Relaxed structures from a DFT study of these cases:
- a 2-atom Ti cluster on bare ZrN(100)
- a single Ti adatom on bare ZrN(100)
- a 3-atom Ti cluster on bare ZrN(100)
- a 4-atom Ti cluster on bare ZrN(100)
- a 5-atom Ti cluster on bare ZrN(100)
- a 6-atom Ti cluster on bare ZrN(100)

They can include metastable forms and reference structures, such as a clean host or a free molecule. Learned potentials proposed many of the starting structures, and made any amorphous part.

A slab (N52TiZr52, net moment 2.1 μB), relaxed in r2SCAN+rVV10 with the first 52 atoms held:
105
Lattice="11.6696 0 0 0 11.6696 0 0 0 25.4" pbc="T T F"
N 0 0 2
Zr 2.244 0.449 2
N 4.488 0.898 2
Zr 6.732 1.346 2
N 8.977 1.795 2
Zr 11.221 2.244 2
N 1.795 2.693 2
Zr 4.04 3.142 2
N 6.284 3.591 2
Zr 8.528 4.04 2
N 10.772 4.488 2
Zr 1.346 4.937 2
N 3.591 5.386 2
Zr 5.835 5.835 2
N 8.079 6.284 2
Zr 10.323 6.732 2
N 0.898 7.181 2
Zr 3.142 7.63 2
N 5.386 8.079 2
Zr 7.63 8.528 2
N 9.874 8.977 2
Zr 0.449 9.425 2
N 2.693 9.874 2
Zr 4.937 10.323 2
N 7.181 10.772 2
Zr 9.425 11.221 2
Zr 0 0 4.289
N 2.244 0.449 4.289
Zr 4.488 0.898 4.289
N 6.732 1.346 4.289
Zr 8.977 1.795 4.289
N 11.221 2.244 4.289
Zr 1.795 2.693 4.289
N 4.04 3.142 4.289
Zr 6.284 3.591 4.289
N 8.528 4.04 4.289
Zr 10.772 4.488 4.289
N 1.346 4.937 4.289
Zr 3.591 5.386 4.289
N 5.835 5.835 4.289
Zr 8.079 6.284 4.289
N 10.323 6.732 4.289
Zr 0.898 7.181 4.289
N 3.142 7.63 4.289
Zr 5.386 8.079 4.289
N 7.63 8.528 4.289
Zr 9.874 8.977 4.289
N 0.449 9.425 4.289
Zr 2.693 9.874 4.289
N 4.937 10.323 4.289
Zr 7.181 10.772 4.289
N 9.425 11.221 4.289
N 11.663 0.001 6.608
Zr 2.242 0.45 6.575
N 4.487 0.891 6.608
Zr 6.735 1.337 6.581
N 8.979 1.793 6.607
Zr 11.222 2.246 6.575
N 1.795 2.693 6.597
Zr 4.039 3.14 6.575
N 6.281 3.593 6.607
Zr 8.525 4.05 6.581
N 10.773 4.495 6.608
Zr 1.348 4.936 6.575
N 3.597 5.385 6.608
Zr 5.842 5.847 6.571
N 8.078 6.285 6.633
Zr 10.311 6.739 6.571
N 0.895 7.178 6.606
Zr 3.152 7.633 6.581
N 5.387 8.08 6.633
N 9.873 8.976 6.633
Zr 0.439 9.422 6.581
N 2.695 9.877 6.607
Zr 4.949 10.316 6.571
N 7.182 10.771 6.633
Zr 9.418 11.209 6.571
Zr 7.63 8.528 6.668
Zr 0.005 0.015 8.773
Zr 4.473 0.903 8.773
Zr 8.985 1.807 8.773
Zr 1.795 2.693 8.77
Zr 6.276 3.579 8.773
Zr 10.787 4.483 8.773
Zr 3.585 5.371 8.773
N 5.81 5.796 8.849
N 10.362 6.708 8.849
Zr 0.909 7.173 8.773
Zr 2.681 9.882 8.773
N 4.899 10.348 8.849
N 9.45 11.259 8.849
N 2.247 0.45 8.923
N 6.731 1.347 8.933
N 11.222 2.241 8.923
N 4.039 3.145 8.923
N 8.529 4.039 8.933
N 1.343 4.936 8.923
Zr 8.086 6.241 8.865
N 3.142 7.629 8.933
Zr 5.343 8.072 8.865
N 7.63 8.528 8.864
Zr 9.917 8.983 8.865
N 0.449 9.427 8.933
Zr 7.174 10.815 8.865
Ti 7.63 8.528 10.803

A slab (N52TiZr52, net moment 1.8 μB), relaxed in RPBE with the first 52 atoms held:
105
Lattice="11.6696 0 0 0 11.6696 0 0 0 25.4" pbc="T T F"
N 0 0 2
Zr 2.244 0.449 2
N 4.488 0.898 2
Zr 6.732 1.346 2
N 8.977 1.795 2
Zr 11.221 2.244 2
N 1.795 2.693 2
Zr 4.04 3.142 2
N 6.284 3.591 2
Zr 8.528 4.04 2
N 10.772 4.488 2
Zr 1.346 4.937 2
N 3.591 5.386 2
Zr 5.835 5.835 2
N 8.079 6.284 2
Zr 10.323 6.732 2
N 0.898 7.181 2
Zr 3.142 7.63 2
N 5.386 8.079 2
Zr 7.63 8.528 2
N 9.874 8.977 2
Zr 0.449 9.425 2
N 2.693 9.874 2
Zr 4.937 10.323 2
N 7.181 10.772 2
Zr 9.425 11.221 2
Zr 0 0 4.289
N 2.244 0.449 4.289
Zr 4.488 0.898 4.289
N 6.732 1.346 4.289
Zr 8.977 1.795 4.289
N 11.221 2.244 4.289
Zr 1.795 2.693 4.289
N 4.04 3.142 4.289
Zr 6.284 3.591 4.289
N 8.528 4.04 4.289
Zr 10.772 4.488 4.289
N 1.346 4.937 4.289
Zr 3.591 5.386 4.289
N 5.835 5.835 4.289
Zr 8.079 6.284 4.289
N 10.323 6.732 4.289
Zr 0.898 7.181 4.289
N 3.142 7.63 4.289
Zr 5.386 8.079 4.289
N 7.63 8.528 4.289
Zr 9.874 8.977 4.289
N 0.449 9.425 4.289
Zr 2.693 9.874 4.289
N 4.937 10.323 4.289
Zr 7.181 10.772 4.289
N 9.425 11.221 4.289
N 11.664 0.001 6.637
Zr 2.243 0.45 6.613
N 4.488 0.892 6.637
Zr 6.736 1.337 6.62
N 8.979 1.794 6.636
Zr 11.221 2.245 6.613
N 1.795 2.693 6.628
Zr 4.039 3.14 6.613
N 6.281 3.592 6.636
Zr 8.525 4.049 6.62
N 10.773 4.494 6.637
Zr 1.348 4.936 6.613
N 3.596 5.385 6.637
Zr 5.841 5.846 6.614
Zr 10.312 6.739 6.614
N 0.896 7.179 6.636
Zr 3.151 7.633 6.62
Zr 0.44 9.422 6.62
N 2.694 9.877 6.636
Zr 4.948 10.317 6.614
Zr 9.419 11.21 6.614
N 8.079 6.285 6.66
N 5.387 8.079 6.661
Zr 7.63 8.528 6.72
N 9.873 8.976 6.66
N 7.182 10.771 6.661
Zr 0.006 0.016 8.828
Zr 4.473 0.903 8.828
Zr 8.986 1.806 8.829
Zr 1.795 2.693 8.827
Zr 6.275 3.58 8.829
Zr 10.787 4.483 8.828
Zr 3.585 5.37 8.828
Zr 0.909 7.172 8.829
Zr 2.682 9.883 8.829
N 5.812 5.798 8.94
Zr 8.087 6.237 8.919
N 10.36 6.709 8.94
Zr 5.34 8.071 8.919
N 7.63 8.528 8.946
Zr 9.921 8.985 8.919
N 4.9 10.346 8.94
Zr 7.173 10.818 8.919
N 9.449 11.258 8.94
N 2.246 0.451 9.001
N 6.731 1.35 9.013
N 11.223 2.243 9.002
N 4.037 3.144 9.001
N 8.529 4.035 9.013
N 1.345 4.935 9.001
N 3.138 7.628 9.013
N 0.453 9.427 9.013
Ti 7.63 8.528 10.886

A slab (N52TiZr52, net moment 1.7 μB), relaxed in PBEsol with the first 52 atoms held:
105
Lattice="11.6696 0 0 0 11.6696 0 0 0 25.4" pbc="T T F"
N 0 0 2
Zr 2.244 0.449 2
N 4.488 0.898 2
Zr 6.732 1.346 2
N 8.977 1.795 2
Zr 11.221 2.244 2
N 1.795 2.693 2
Zr 4.04 3.142 2
N 6.284 3.591 2
Zr 8.528 4.04 2
N 10.772 4.488 2
Zr 1.346 4.937 2
N 3.591 5.386 2
Zr 5.835 5.835 2
N 8.079 6.284 2
Zr 10.323 6.732 2
N 0.898 7.181 2
Zr 3.142 7.63 2
N 5.386 8.079 2
Zr 7.63 8.528 2
N 9.874 8.977 2
Zr 0.449 9.425 2
N 2.693 9.874 2
Zr 4.937 10.323 2
N 7.181 10.772 2
Zr 9.425 11.221 2
Zr 0 0 4.289
N 2.244 0.449 4.289
Zr 4.488 0.898 4.289
N 6.732 1.346 4.289
Zr 8.977 1.795 4.289
N 11.221 2.244 4.289
Zr 1.795 2.693 4.289
N 4.04 3.142 4.289
Zr 6.284 3.591 4.289
N 8.528 4.04 4.289
Zr 10.772 4.488 4.289
N 1.346 4.937 4.289
Zr 3.591 5.386 4.289
N 5.835 5.835 4.289
Zr 8.079 6.284 4.289
N 10.323 6.732 4.289
Zr 0.898 7.181 4.289
N 3.142 7.63 4.289
Zr 5.386 8.079 4.289
N 7.63 8.528 4.289
Zr 9.874 8.977 4.289
N 0.449 9.425 4.289
Zr 2.693 9.874 4.289
N 4.937 10.323 4.289
Zr 7.181 10.772 4.289
N 9.425 11.221 4.289
N 11.665 0.001 6.581
Zr 2.243 0.45 6.55
N 4.487 0.893 6.581
Zr 6.736 1.338 6.556
N 8.979 1.794 6.58
Zr 11.222 2.246 6.55
N 1.795 2.693 6.572
Zr 4.039 3.14 6.55
N 6.281 3.592 6.58
Zr 8.524 4.048 6.556
N 10.773 4.493 6.581
Zr 1.348 4.936 6.55
N 3.595 5.385 6.581
Zr 5.842 5.847 6.554
N 8.079 6.282 6.596
Zr 10.311 6.739 6.553
N 0.896 7.178 6.58
Zr 3.151 7.633 6.556
N 5.384 8.079 6.596
Zr 7.63 8.528 6.639
N 9.876 8.976 6.596
Zr 0.44 9.422 6.556
N 2.694 9.877 6.58
Zr 4.949 10.316 6.554
N 7.181 10.774 6.596
Zr 9.418 11.209 6.554
Zr 0.004 0.015 8.726
Zr 4.474 0.902 8.726
Zr 8.985 1.805 8.727
Zr 1.795 2.693 8.724
Zr 6.275 3.581 8.727
Zr 10.787 4.484 8.726
Zr 3.586 5.371 8.726
Zr 0.908 7.173 8.727
Zr 2.683 9.883 8.727
N 5.81 5.796 8.833
Zr 8.086 6.24 8.802
N 10.362 6.708 8.833
Zr 5.343 8.072 8.802
N 7.63 8.528 8.826
Zr 9.918 8.984 8.802
N 4.898 10.348 8.833
Zr 7.174 10.815 8.802
N 9.45 11.26 8.833
N 2.245 0.451 8.878
N 6.731 1.35 8.887
N 11.223 2.243 8.878
N 4.037 3.143 8.878
N 8.53 4.036 8.887
N 1.345 4.935 8.878
N 3.138 7.628 8.887
N 0.452 9.427 8.887
Ti 7.63 8.528 10.716

A slab (N52Ti2Zr52, net moment 1.8 μB), relaxed in r2SCAN+rVV10 with the first 52 atoms held:
106
Lattice="11.6696 0 0 0 11.6696 0 0 0 25.4" pbc="T T F"
N 0 0 2
Zr 2.244 0.449 2
N 4.488 0.898 2
Zr 6.732 1.346 2
N 8.977 1.795 2
Zr 11.221 2.244 2
N 1.795 2.693 2
Zr 4.04 3.142 2
N 6.284 3.591 2
Zr 8.528 4.04 2
N 10.772 4.488 2
Zr 1.346 4.937 2
N 3.591 5.386 2
Zr 5.835 5.835 2
N 8.079 6.284 2
Zr 10.323 6.732 2
N 0.898 7.181 2
Zr 3.142 7.63 2
N 5.386 8.079 2
Zr 7.63 8.528 2
N 9.874 8.977 2
Zr 0.449 9.425 2
N 2.693 9.874 2
Zr 4.937 10.323 2
N 7.181 10.772 2
Zr 9.425 11.221 2
Zr 0 0 4.289
N 2.244 0.449 4.289
Zr 4.488 0.898 4.289
N 6.732 1.346 4.289
Zr 8.977 1.795 4.289
N 11.221 2.244 4.289
Zr 1.795 2.693 4.289
N 4.04 3.142 4.289
Zr 6.284 3.591 4.289
N 8.528 4.04 4.289
Zr 10.772 4.488 4.289
N 1.346 4.937 4.289
Zr 3.591 5.386 4.289
N 5.835 5.835 4.289
Zr 8.079 6.284 4.289
N 10.323 6.732 4.289
Zr 0.898 7.181 4.289
N 3.142 7.63 4.289
Zr 5.386 8.079 4.289
N 7.63 8.528 4.289
Zr 9.874 8.977 4.289
N 0.449 9.425 4.289
Zr 2.693 9.874 4.289
N 4.937 10.323 4.289
Zr 7.181 10.772 4.289
N 9.425 11.221 4.289
N 0.004 -0.001 6.632
N 4.493 0.902 6.593
Zr 6.726 1.334 6.567
N 8.979 1.799 6.612
Zr 11.237 2.234 6.569
N 1.8 2.681 6.633
Zr 4.034 3.129 6.566
N 6.283 3.596 6.607
Zr 8.535 4.045 6.568
N 10.774 4.479 6.602
Zr 1.346 4.914 6.578
N 3.591 5.387 6.607
Zr 5.835 5.859 6.579
N 8.078 6.293 6.602
Zr 10.317 6.727 6.568
N 0.899 7.176 6.608
Zr 3.148 7.644 6.566
N 5.382 8.092 6.636
Zr 7.613 8.539 6.568
N 9.871 8.972 6.612
Zr 0.455 9.438 6.566
N 2.687 9.871 6.593
N 7.177 10.772 6.637
Zr 9.427 11.221 6.592
Zr 2.252 0.443 6.67
Zr 4.929 10.329 6.666
Zr 8.975 1.814 8.777
Zr 6.31 3.637 8.767
Zr 10.761 4.487 8.772
Zr 3.592 5.386 8.774
Zr 8.089 6.285 8.772
Zr 0.872 7.136 8.767
Zr 9.876 8.957 8.777
N 2.252 0.441 8.898
Zr 4.561 1.004 8.86
N 6.768 1.399 8.865
N 11.21 2.255 8.876
Zr 1.785 2.737 8.855
N 4.071 3.19 8.864
N 8.538 4.046 8.918
N 1.344 4.93 8.936
N 5.838 5.843 8.936
N 10.313 6.727 8.919
N 3.111 7.581 8.861
Zr 5.399 8.039 8.864
N 7.642 8.517 8.869
N 0.413 9.372 8.862
Zr 2.623 9.768 8.86
N 4.928 10.334 8.89
Zr 7.233 10.778 8.861
Zr 11.616 11.662 8.858
N 9.424 11.22 8.956
Ti 2.504 0.273 10.814
Ti 4.668 10.485 10.823

A slab (N52Ti2Zr52, net moment 1.6 μB), relaxed in RPBE with the first 52 atoms held:
106
Lattice="11.6696 0 0 0 11.6696 0 0 0 25.4" pbc="T T F"
N 0 0 2
Zr 2.244 0.449 2
N 4.488 0.898 2
Zr 6.732 1.346 2
N 8.977 1.795 2
Zr 11.221 2.244 2
N 1.795 2.693 2
Zr 4.04 3.142 2
N 6.284 3.591 2
Zr 8.528 4.04 2
N 10.772 4.488 2
Zr 1.346 4.937 2
N 3.591 5.386 2
Zr 5.835 5.835 2
N 8.079 6.284 2
Zr 10.323 6.732 2
N 0.898 7.181 2
Zr 3.142 7.63 2
N 5.386 8.079 2
Zr 7.63 8.528 2
N 9.874 8.977 2
Zr 0.449 9.425 2
N 2.693 9.874 2
Zr 4.937 10.323 2
N 7.181 10.772 2
Zr 9.425 11.221 2
Zr 0 0 4.289
N 2.244 0.449 4.289
Zr 4.488 0.898 4.289
N 6.732 1.346 4.289
Zr 8.977 1.795 4.289
N 11.221 2.244 4.289
Zr 1.795 2.693 4.289
N 4.04 3.142 4.289
Zr 6.284 3.591 4.289
N 8.528 4.04 4.289
Zr 10.772 4.488 4.289
N 1.346 4.937 4.289
Zr 3.591 5.386 4.289
N 5.835 5.835 4.289
Zr 8.079 6.284 4.289
N 10.323 6.732 4.289
Zr 0.898 7.181 4.289
N 3.142 7.63 4.289
Zr 5.386 8.079 4.289
N 7.63 8.528 4.289
Zr 9.874 8.977 4.289
N 0.449 9.425 4.289
Zr 2.693 9.874 4.289
N 4.937 10.323 4.289
Zr 7.181 10.772 4.289
N 9.425 11.221 4.289
N 4.494 0.902 6.625
Zr 6.726 1.335 6.608
N 8.978 1.798 6.638
Zr 11.235 2.234 6.611
Zr 4.034 3.129 6.607
N 6.283 3.596 6.633
Zr 8.534 4.045 6.604
N 10.774 4.48 6.629
Zr 1.346 4.916 6.617
N 3.591 5.386 6.634
Zr 5.835 5.856 6.617
N 8.077 6.292 6.629
Zr 10.316 6.727 6.604
N 0.899 7.176 6.633
Zr 3.148 7.643 6.607
Zr 7.615 8.538 6.61
N 9.873 8.974 6.638
Zr 0.456 9.437 6.608
N 2.688 9.87 6.625
Zr 9.426 11.221 6.632
N 0.004 -0.001 6.668
Zr 2.253 0.441 6.718
N 1.799 2.68 6.668
N 5.382 8.091 6.668
Zr 4.927 10.33 6.72
N 7.177 10.773 6.668
Zr 8.976 1.817 8.828
Zr 6.309 3.634 8.819
Zr 10.76 4.487 8.824
Zr 3.591 5.386 8.825
Zr 8.091 6.285 8.824
Zr 0.872 7.138 8.819
Zr 9.875 8.955 8.828
Zr 4.562 1.004 8.923
N 6.769 1.398 8.947
Zr 1.78 2.736 8.914
N 4.07 3.19 8.946
N 3.111 7.582 8.946
Zr 5.402 8.037 8.913
N 0.412 9.374 8.947
Zr 2.62 9.768 8.923
Zr 7.235 10.777 8.916
Zr 11.616 11.665 8.916
N 2.256 0.44 8.971
N 11.208 2.256 8.958
N 8.536 4.046 8.994
N 1.344 4.93 9.012
N 5.838 5.842 9.012
N 10.315 6.726 8.994
N 7.643 8.516 8.958
N 4.926 10.332 8.975
N 9.426 11.221 9.032
Ti 2.521 0.265 10.911
Ti 4.659 10.509 10.912

A slab (N52Ti2Zr52, net moment 1.1 μB), relaxed in PBEsol with the first 52 atoms held:
106
Lattice="11.6696 0 0 0 11.6696 0 0 0 25.4" pbc="T T F"
N 0 0 2
Zr 2.244 0.449 2
N 4.488 0.898 2
Zr 6.732 1.346 2
N 8.977 1.795 2
Zr 11.221 2.244 2
N 1.795 2.693 2
Zr 4.04 3.142 2
N 6.284 3.591 2
Zr 8.528 4.04 2
N 10.772 4.488 2
Zr 1.346 4.937 2
N 3.591 5.386 2
Zr 5.835 5.835 2
N 8.079 6.284 2
Zr 10.323 6.732 2
N 0.898 7.181 2
Zr 3.142 7.63 2
N 5.386 8.079 2
Zr 7.63 8.528 2
N 9.874 8.977 2
Zr 0.449 9.425 2
N 2.693 9.874 2
Zr 4.937 10.323 2
N 7.181 10.772 2
Zr 9.425 11.221 2
Zr 0 0 4.289
N 2.244 0.449 4.289
Zr 4.488 0.898 4.289
N 6.732 1.346 4.289
Zr 8.977 1.795 4.289
N 11.221 2.244 4.289
Zr 1.795 2.693 4.289
N 4.04 3.142 4.289
Zr 6.284 3.591 4.289
N 8.528 4.04 4.289
Zr 10.772 4.488 4.289
N 1.346 4.937 4.289
Zr 3.591 5.386 4.289
N 5.835 5.835 4.289
Zr 8.079 6.284 4.289
N 10.323 6.732 4.289
Zr 0.898 7.181 4.289
N 3.142 7.63 4.289
Zr 5.386 8.079 4.289
N 7.63 8.528 4.289
Zr 9.874 8.977 4.289
N 0.449 9.425 4.289
Zr 2.693 9.874 4.289
N 4.937 10.323 4.289
Zr 7.181 10.772 4.289
N 9.425 11.221 4.289
Zr 6.726 1.335 6.548
Zr 4.034 3.127 6.548
Zr 8.535 4.045 6.543
Zr 10.316 6.727 6.543
Zr 3.148 7.644 6.548
Zr 0.456 9.437 6.548
Zr 2.255 0.441 6.632
N 4.495 0.904 6.561
N 8.979 1.799 6.582
Zr 11.237 2.235 6.551
N 1.8 2.683 6.606
N 6.285 3.597 6.578
N 10.774 4.481 6.575
Zr 1.347 4.915 6.555
N 3.591 5.386 6.578
Zr 5.835 5.856 6.555
N 8.077 6.291 6.575
N 0.897 7.175 6.579
N 5.381 8.089 6.606
Zr 7.614 8.537 6.551
N 9.872 8.973 6.582
N 2.686 9.868 6.561
Zr 4.926 10.331 6.633
N 7.179 10.774 6.606
Zr 9.425 11.221 6.568
N 0.002 11.668 6.605
Zr 8.976 1.816 8.727
Zr 6.307 3.632 8.721
Zr 10.762 4.484 8.724
Zr 3.591 5.386 8.725
Zr 8.089 6.288 8.724
Zr 0.875 7.141 8.721
Zr 9.875 8.957 8.727
Zr 4.565 1.007 8.803
N 6.772 1.4 8.837
N 11.21 2.255 8.849
Zr 1.783 2.734 8.797
N 4.071 3.193 8.836
N 3.11 7.579 8.836
Zr 5.399 8.038 8.798
N 7.641 8.517 8.848
N 0.409 9.372 8.837
Zr 2.617 9.766 8.803
Zr 7.233 10.778 8.799
Zr 11.618 11.664 8.798
N 2.26 0.437 8.854
N 8.537 4.047 8.872
N 1.344 4.928 8.886
N 5.837 5.845 8.887
N 10.315 6.726 8.872
N 4.921 10.335 8.853
N 9.425 11.221 8.9
Ti 2.543 0.249 10.735
Ti 4.64 10.523 10.734

A slab (N52Ti3Zr52, net moment 3.6 μB), relaxed in r2SCAN+rVV10 with the first 52 atoms held:
107
Lattice="11.6696 0 0 0 11.6696 0 0 0 25.4" pbc="T T F"
N 0 0 2
Zr 2.244 0.449 2
N 4.488 0.898 2
Zr 6.732 1.346 2
N 8.977 1.795 2
Zr 11.221 2.244 2
N 1.795 2.693 2
Zr 4.04 3.142 2
N 6.284 3.591 2
Zr 8.528 4.04 2
N 10.772 4.488 2
Zr 1.346 4.937 2
N 3.591 5.386 2
Zr 5.835 5.835 2
N 8.079 6.284 2
Zr 10.323 6.732 2
N 0.898 7.181 2
Zr 3.142 7.63 2
N 5.386 8.079 2
Zr 7.63 8.528 2
N 9.874 8.977 2
Zr 0.449 9.425 2
N 2.693 9.874 2
Zr 4.937 10.323 2
N 7.181 10.772 2
Zr 9.425 11.221 2
Zr 0 0 4.289
N 2.244 0.449 4.289
Zr 4.488 0.898 4.289
N 6.732 1.346 4.289
Zr 8.977 1.795 4.289
N 11.221 2.244 4.289
Zr 1.795 2.693 4.289
N 4.04 3.142 4.289
Zr 6.284 3.591 4.289
N 8.528 4.04 4.289
Zr 10.772 4.488 4.289
N 1.346 4.937 4.289
Zr 3.591 5.386 4.289
N 5.835 5.835 4.289
Zr 8.079 6.284 4.289
N 10.323 6.732 4.289
Zr 0.898 7.181 4.289
N 3.142 7.63 4.289
Zr 5.386 8.079 4.289
N 7.63 8.528 4.289
Zr 9.874 8.977 4.289
N 0.449 9.425 4.289
Zr 2.693 9.874 4.289
N 4.937 10.323 4.289
Zr 7.181 10.772 4.289
N 9.425 11.221 4.289
Zr 4.042 3.137 6.55
N 4.489 0.904 6.562
N 8.973 1.793 6.648
Zr 11.218 2.233 6.575
N 1.792 2.688 6.632
N 6.284 3.594 6.634
Zr 8.523 4.024 6.565
N 10.764 4.479 6.607
Zr 1.341 4.922 6.571
N 3.587 5.391 6.609
Zr 5.839 5.844 6.584
N 8.082 6.282 6.606
Zr 10.322 6.725 6.565
N 0.901 7.181 6.604
Zr 3.15 7.65 6.564
N 5.384 8.085 6.634
Zr 7.615 8.538 6.567
N 9.878 8.977 6.613
Zr 0.465 9.437 6.567
N 2.695 9.874 6.609
Zr 4.938 10.326 6.65
N 7.185 10.768 6.609
Zr 9.421 11.23 6.579
N 0.001 11.668 6.646
Zr 2.248 0.447 6.66
Zr 6.731 1.339 6.66
Zr 4.464 1.024 8.835
N 4.02 3.226 8.793
Zr 10.765 4.499 8.773
Zr 3.577 5.392 8.772
Zr 8.098 6.286 8.773
Zr 0.881 7.148 8.765
Zr 9.899 8.942 8.77
N 2.242 0.448 8.891
N 6.736 1.346 8.889
Zr 9.005 1.817 8.868
N 11.198 2.256 8.889
Zr 1.767 2.748 8.857
Zr 6.283 3.658 8.858
N 8.543 4.057 8.87
N 1.342 4.941 8.931
N 5.835 5.839 8.948
N 10.321 6.722 8.92
N 3.119 7.604 8.87
Zr 5.401 8.024 8.857
N 7.662 8.501 8.877
N 0.429 9.381 8.871
Zr 2.643 9.798 8.881
N 4.94 10.316 8.855
Zr 7.259 10.718 8.882
N 9.464 11.19 8.892
Zr 11.64 11.656 8.867
Ti 2.572 0.359 10.843
Ti 6.469 1.143 10.841
Ti 4.886 10.566 10.788

A slab (N52Ti3Zr52, net moment 3 μB), relaxed in RPBE with the first 52 atoms held:
107
Lattice="11.6696 0 0 0 11.6696 0 0 0 25.4" pbc="T T F"
N 0 0 2
Zr 2.244 0.449 2
N 4.488 0.898 2
Zr 6.732 1.346 2
N 8.977 1.795 2
Zr 11.221 2.244 2
N 1.795 2.693 2
Zr 4.04 3.142 2
N 6.284 3.591 2
Zr 8.528 4.04 2
N 10.772 4.488 2
Zr 1.346 4.937 2
N 3.591 5.386 2
Zr 5.835 5.835 2
N 8.079 6.284 2
Zr 10.323 6.732 2
N 0.898 7.181 2
Zr 3.142 7.63 2
N 5.386 8.079 2
Zr 7.63 8.528 2
N 9.874 8.977 2
Zr 0.449 9.425 2
N 2.693 9.874 2
Zr 4.937 10.323 2
N 7.181 10.772 2
Zr 9.425 11.221 2
Zr 0 0 4.289
N 2.244 0.449 4.289
Zr 4.488 0.898 4.289
N 6.732 1.346 4.289
Zr 8.977 1.795 4.289
N 11.221 2.244 4.289
Zr 1.795 2.693 4.289
N 4.04 3.142 4.289
Zr 6.284 3.591 4.289
N 8.528 4.04 4.289
Zr 10.772 4.488 4.289
N 1.346 4.937 4.289
Zr 3.591 5.386 4.289
N 5.835 5.835 4.289
Zr 8.079 6.284 4.289
N 10.323 6.732 4.289
Zr 0.898 7.181 4.289
N 3.142 7.63 4.289
Zr 5.386 8.079 4.289
N 7.63 8.528 4.289
Zr 9.874 8.977 4.289
N 0.449 9.425 4.289
Zr 2.693 9.874 4.289
N 4.937 10.323 4.289
Zr 7.181 10.772 4.289
N 9.425 11.221 4.289
N 4.489 0.904 6.59
Zr 11.219 2.236 6.618
Zr 4.041 3.136 6.59
Zr 8.524 4.027 6.605
N 10.766 4.48 6.629
Zr 1.341 4.925 6.605
N 3.587 5.389 6.635
Zr 5.838 5.844 6.621
N 8.081 6.283 6.631
Zr 10.321 6.724 6.6
N 0.9 7.18 6.629
Zr 3.148 7.648 6.602
Zr 7.617 8.538 6.605
N 9.879 8.976 6.636
Zr 0.465 9.433 6.607
N 2.695 9.874 6.646
N 7.184 10.769 6.646
Zr 9.421 11.226 6.62
Zr 2.251 0.444 6.71
Zr 6.73 1.337 6.712
N 8.974 1.793 6.674
N 1.793 2.687 6.661
N 6.283 3.592 6.663
N 5.385 8.086 6.665
Zr 4.937 10.328 6.698
N 0.001 11.666 6.673
Zr 10.762 4.499 8.823
Zr 3.576 5.393 8.822
Zr 8.101 6.284 8.825
Zr 0.88 7.148 8.816
Zr 9.899 8.94 8.819
Zr 4.466 1.015 8.893
Zr 9.013 1.82 8.906
Zr 1.763 2.751 8.905
N 4.02 3.226 8.871
Zr 6.286 3.661 8.909
Zr 5.401 8.019 8.905
Zr 2.64 9.795 8.946
N 4.94 10.317 8.923
Zr 7.263 10.715 8.948
Zr 11.634 11.652 8.905
N 2.239 0.451 8.981
N 6.74 1.349 8.981
N 11.2 2.254 8.979
N 8.544 4.055 8.96
N 1.343 4.94 9.007
N 5.835 5.839 9.028
N 10.322 6.722 8.996
N 3.119 7.603 8.952
N 7.661 8.5 8.957
N 0.429 9.382 8.954
N 9.463 11.19 8.976
Ti 2.615 0.39 10.934
Ti 6.415 1.155 10.932
Ti 4.885 10.573 10.869

A slab (N52Ti3Zr52, net moment 2.3 μB), relaxed in PBEsol with the first 52 atoms held:
107
Lattice="11.6696 0 0 0 11.6696 0 0 0 25.4" pbc="T T F"
N 0 0 2
Zr 2.244 0.449 2
N 4.488 0.898 2
Zr 6.732 1.346 2
N 8.977 1.795 2
Zr 11.221 2.244 2
N 1.795 2.693 2
Zr 4.04 3.142 2
N 6.284 3.591 2
Zr 8.528 4.04 2
N 10.772 4.488 2
Zr 1.346 4.937 2
N 3.591 5.386 2
Zr 5.835 5.835 2
N 8.079 6.284 2
Zr 10.323 6.732 2
N 0.898 7.181 2
Zr 3.142 7.63 2
N 5.386 8.079 2
Zr 7.63 8.528 2
N 9.874 8.977 2
Zr 0.449 9.425 2
N 2.693 9.874 2
Zr 4.937 10.323 2
N 7.181 10.772 2
Zr 9.425 11.221 2
Zr 0 0 4.289
N 2.244 0.449 4.289
Zr 4.488 0.898 4.289
N 6.732 1.346 4.289
Zr 8.977 1.795 4.289
N 11.221 2.244 4.289
Zr 1.795 2.693 4.289
N 4.04 3.142 4.289
Zr 6.284 3.591 4.289
N 8.528 4.04 4.289
Zr 10.772 4.488 4.289
N 1.346 4.937 4.289
Zr 3.591 5.386 4.289
N 5.835 5.835 4.289
Zr 8.079 6.284 4.289
N 10.323 6.732 4.289
Zr 0.898 7.181 4.289
N 3.142 7.63 4.289
Zr 5.386 8.079 4.289
N 7.63 8.528 4.289
Zr 9.874 8.977 4.289
N 0.449 9.425 4.289
Zr 2.693 9.874 4.289
N 4.937 10.323 4.289
Zr 7.181 10.772 4.289
N 9.425 11.221 4.289
N 4.489 0.905 6.525
Zr 4.041 3.136 6.534
Zr 8.523 4.027 6.548
Zr 1.342 4.926 6.546
Zr 10.32 6.724 6.541
Zr 3.147 7.651 6.545
Zr 7.617 8.539 6.547
Zr 0.466 9.434 6.548
Zr 2.254 0.444 6.633
Zr 6.728 1.335 6.634
N 8.976 1.793 6.608
Zr 11.221 2.237 6.557
N 1.793 2.691 6.599
N 6.283 3.596 6.6
N 10.766 4.482 6.576
N 3.587 5.391 6.577
Zr 5.838 5.845 6.558
N 8.082 6.283 6.577
N 0.898 7.18 6.575
N 5.385 8.084 6.602
N 9.879 8.975 6.581
N 2.693 9.873 6.583
Zr 4.937 10.329 6.616
N 7.186 10.767 6.582
Zr 9.419 11.226 6.558
N 11.668 11.666 6.607
Zr 10.759 4.497 8.724
Zr 3.577 5.393 8.722
Zr 8.099 6.285 8.725
Zr 0.882 7.152 8.719
Zr 9.899 8.943 8.722
Zr 4.465 1.02 8.775
Zr 9.015 1.819 8.787
Zr 1.767 2.754 8.79
N 4.018 3.236 8.775
Zr 6.283 3.663 8.791
N 3.12 7.605 8.844
Zr 5.401 8.02 8.786
N 7.66 8.499 8.848
N 0.429 9.384 8.845
Zr 2.64 9.795 8.825
N 4.939 10.32 8.812
Zr 7.265 10.713 8.827
Zr 11.631 11.653 8.788
N 2.241 0.451 8.873
N 6.739 1.347 8.874
N 11.199 2.253 8.866
N 8.543 4.053 8.853
N 1.342 4.941 8.882
N 5.835 5.841 8.901
N 10.322 6.722 8.875
N 9.465 11.191 8.861
Ti 4.882 10.609 10.699
Ti 2.651 0.395 10.764
Ti 6.378 1.139 10.763
